Relaxed crystal structures

Sr3UO6 (P21/c), relaxed in r2SCAN+rVV10:
{"group": "P2_1/c", "cell": {"a": 5.984, "b": 6.222, "c": 10.419, "beta": 124.58}, "sites": [["Sr", "2a", 0, 0, 0], ["Sr", "4e", 0.2289, 0.0517, 0.7441], ["U", "2d", 0.5, 0, 0.5], ["O", "4e", 0.1663, 0.1764, 0.449], ["O", "4e", 0.2505, 0.7254, 0.4241], ["O", "4e", 0.3933, 0.061, 0.2742]]}

Pb3UO6 (P21/c), relaxed in r2SCAN+rVV10:
{"group": "P2_1/c", "cell": {"a": 5.903, "b": 6.421, "c": 10.338, "beta": 123.02}, "sites": [["Pb", "2a", 0, 0, 0], ["Pb", "4e", 0.2325, 0.0434, 0.7359], ["U", "2d", 0.5, 0, 0.5], ["O", "4e", 0.1543, 0.1537, 0.4644], ["O", "4e", 0.2827, 0.7316, 0.4302], ["O", "4e", 0.3976, 0.0613, 0.2707]]}

Pb3O2(SO4) (P21/m), relaxed in r2SCAN+rVV10:
{"group": "P2_1/m", "cell": {"a": 7.164, "b": 6.026, "c": 7.905, "beta": 105.05}, "sites": [["Pb", "2e", 0.1191, 0.25, 0.9123], ["Pb", "2e", 0.1827, 0.25, 0.3783], ["Pb", "2e", 0.6024, 0.25, 0.7985], ["S", "2e", 0.7008, 0.25, 0.3083], ["O", "4f", 0.1589, -0.0085, 0.1588], ["O", "2e", 0.5701, 0.25, 0.4276], ["O", "2e", 0.5815, 0.25, 0.1238], ["O", "4f", 0.8276, 0.052, 0.3428]]}

Hg3O2(SO4) (Cm), relaxed in r2SCAN+rVV10:
{"group": "Cm", "cell": {"a": 7.09, "b": 6.932, "c": 6.126, "beta": 106.37}, "sites": [["Hg", "2a", 0.5, 0, 0], ["Hg", "4b", 0.2615, 0.2486, 0.4973], ["S", "2a", -0.0274, 0, -0.0244], ["O", "2a", 0.393, 0, 0.6436], ["O", "2a", 0.6388, 0, 0.351], ["O", "2a", 0.159, 0, 0.1613], ["O", "2a", 0.0172, 0, 0.7523], ["O", "4b", 0.8527, 0.1729, -0.0069]]}

Hg3O2(SO4) (P-1), relaxed in r2SCAN+rVV10:
{"group": "P-1", "cell": {"a": 6.978, "b": 6.997, "c": 7.051, "alpha": 108.24, "beta": 90.1, "gamma": 118.59}, "sites": [["Hg", "2i", 0.134, 0.0154, 0.2645], ["Hg", "2i", 0.3585, 0.4847, 0.7486], ["Hg", "2i", 0.366, 0.9777, 0.7525], ["S", "2i", 0.1586, 0.5104, 0.2464], ["O", "2i", 0.0043, 0.7399, 0.8652], ["O", "2i", 0.0477, 0.6385, 0.3496], ["O", "2i", 0.1898, 0.1191, 0.6757], ["O", "2i", 0.2828, 0.6148, 0.1009], ["O", "2i", 0.3195, 0.5321, 0.4025], ["O", "2i", 0.4404, 0.1478, 0.1737]]}

Hg3ReO6 (P-1), relaxed in r2SCAN+rVV10:
{"group": "P-1", "cell": {"a": 6.749, "b": 10.454, "c": 5.042, "alpha": 96.93, "beta": 84.55, "gamma": 93.86}, "sites": [["Hg", "2i", 0.0669, 0.1127, 0.0849], ["Hg", "2i", 0.3895, 0.4, 0.2337], ["Hg", "2i", 0.8845, 0.4102, 0.2437], ["Re", "2i", 0.6208, 0.1627, 0.6441], ["O", "2i", 0.116, 0.3042, 0.283], ["O", "2i", 0.6493, 0.5125, 0.2228], ["O", "2i", 0.6804, 0.0038, 0.6367], ["O", "2i", 0.8068, 0.2612, 0.79], ["O", "2i", 0.3954, 0.1928, 0.8272], ["O", "2i", 0.6214, 0.2043, 0.3207]]}

Hg3ReO6 (P-1), relaxed in r2SCAN+rVV10:
{"group": "P-1", "cell": {"a": 7.54, "b": 8.475, "c": 6.78, "alpha": 88.13, "beta": 59.53, "gamma": 87.05}, "sites": [["Hg", "2i", 0.0466, 0.1303, 1.0416], ["Hg", "2i", 0.252, 0.4465, 0.7153], ["Hg", "2i", 0.7474, 0.5783, 0.779], ["Re", "2i", 0.6701, 0.1451, 0.734], ["O", "2i", 0.1057, 0.3739, 1.0522], ["O", "2i", 0.615, 0.4944, 0.6178], ["O", "2i", 0.6481, 0.2689, 0.9454], ["O", "2i", 0.7014, 0.9512, 0.8037], ["O", "2i", 0.8884, 0.1911, 0.4785], ["O", "2i", 0.4555, 0.1612, 0.7032]]}

Hg3WO6 (P-1), relaxed in r2SCAN+rVV10:
{"group": "P-1", "cell": {"a": 7.133, "b": 7.295, "c": 6.854, "alpha": 106.9, "beta": 90.16, "gamma": 118.16}, "sites": [["Hg", "2i", 0.1133, -0.0005, 0.2693], ["Hg", "2i", 0.3766, 0.5059, 0.7359], ["Hg", "2i", 0.39, 1.0064, 0.7592], ["W", "2i", 0.1215, 0.4981, 0.2337], ["O", "2i", 0.0265, 0.7944, 0.8653], ["O", "2i", -0.0022, 0.6378, 0.3912], ["O", "2i", 0.2153, 0.1431, 0.6859], ["O", "2i", 0.2203, 0.608, 0.0299], ["O", "2i", 0.3571, 0.5707, 0.397], ["O", "2i", 0.4243, 0.1278, 0.1867]]}

Hg3MoO6 (P-1), relaxed in r2SCAN+rVV10:
{"group": "P-1", "cell": {"a": 7.081, "b": 7.302, "c": 6.942, "alpha": 108.07, "beta": 88.51, "gamma": 117.8}, "sites": [["Hg", "2i", 0.1135, 0.0002, 0.2667], ["Hg", "2i", 0.3699, 0.5033, 0.737], ["Hg", "2i", 0.3895, 0.0056, 0.7604], ["Mo", "2i", 0.1325, 0.501, 0.2418], ["O", "2i", 0.0249, 0.7864, 0.8653], ["O", "2i", 0.0003, 0.6393, 0.3902], ["O", "2i", 0.2124, 0.138, 0.686], ["O", "2i", 0.236, 0.6101, 0.0435], ["O", "2i", 0.3594, 0.5638, 0.4041], ["O", "2i", 0.4242, 0.1272, 0.1852]]}

Hg3TcO6 (P-1), relaxed in r2SCAN+rVV10:
{"group": "P-1", "cell": {"a": 6.748, "b": 10.514, "c": 4.951, "alpha": 96.06, "beta": 84.58, "gamma": 94.06}, "sites": [["Hg", "2i", 0.0692, 0.1117, 0.0825], ["Hg", "2i", 0.3945, 0.3966, 0.2347], ["Hg", "2i", 0.8899, 0.4062, 0.2437], ["Tc", "2i", 0.6244, 0.1622, 0.6445], ["O", "2i", 0.1211, 0.3007, 0.2833], ["O", "2i", 0.6551, 0.5082, 0.2225], ["O", "2i", 0.6786, 0.0058, 0.6495], ["O", "2i", 0.8104, 0.2599, 0.7871], ["O", "2i", 0.3993, 0.1947, 0.8208], ["O", "2i", 0.6283, 0.1999, 0.3137]]}

Hg3ReO6 (P-1), relaxed in r2SCAN+rVV10:
{"group": "P-1", "cell": {"a": 6.968, "b": 8.056, "c": 7.724, "alpha": 78.18, "beta": 92.25, "gamma": 56.46}, "sites": [["Hg", "1a", 0, 0, 0], ["Hg", "1d", 0.5, 0, 0], ["Hg", "1c", 0, 0.5, 0], ["Hg", "1e", 0.5, 0.5, 0], ["Hg", "2i", 0.4656, 0.6389, 0.3636], ["Re", "2i", 0.8197, 0.8769, 0.4501], ["O", "2i", 0.3564, 0.8533, 0.0952], ["O", "2i", 0.8165, 0.3925, -0.0703], ["O", "2i", 0.9285, 0.7525, 0.6752], ["O", "2i", 0.7719, 0.7326, 0.3383], ["O", "2i", 1.0251, 0.9037, 0.3527], ["O", "2i", 0.5656, 0.1242, 0.4112]]}

Hg3CrO6 (P-1), no spin, relaxed in r2SCAN+rVV10:
{"group": "P-1", "cell": {"a": 6.983, "b": 7.106, "c": 7.108, "alpha": 108.42, "beta": 88.61, "gamma": 118.28}, "sites": [["Hg", "2i", 0.1208, 0.0111, 0.2656], ["Hg", "2i", 0.3615, 0.4855, 0.7385], ["Hg", "2i", 0.38, 0.9857, 0.7525], ["Cr", "2i", 0.1515, 0.5, 0.2369], ["O", "2i", 0.028, 0.7691, 0.8804], ["O", "2i", 0.0319, 0.6479, 0.3453], ["O", "2i", 0.2029, 0.1187, 0.6705], ["O", "2i", 0.2989, 0.6082, 0.0761], ["O", "2i", 0.3206, 0.5196, 0.4093], ["O", "2i", 0.4329, 0.1442, 0.1824]]}

Hg3CrO6 (P-1), relaxed in r2SCAN+rVV10:
{"group": "P-1", "cell": {"a": 6.983, "b": 7.106, "c": 7.109, "alpha": 108.42, "beta": 88.61, "gamma": 118.29}, "sites": [["Hg", "2i", 0.1208, 0.0111, 0.2656], ["Hg", "2i", 0.3615, 0.4855, 0.7385], ["Hg", "2i", 0.3799, 0.9857, 0.7525], ["Cr", "2i", 0.1515, 0.5, 0.2369], ["O", "2i", 0.028, 0.7691, 0.8804], ["O", "2i", 0.0319, 0.6479, 0.3451], ["O", "2i", 0.2029, 0.1186, 0.6705], ["O", "2i", 0.299, 0.6081, 0.0761], ["O", "2i", 0.3205, 0.5195, 0.4094], ["O", "2i", 0.4329, 0.1443, 0.1824]]}
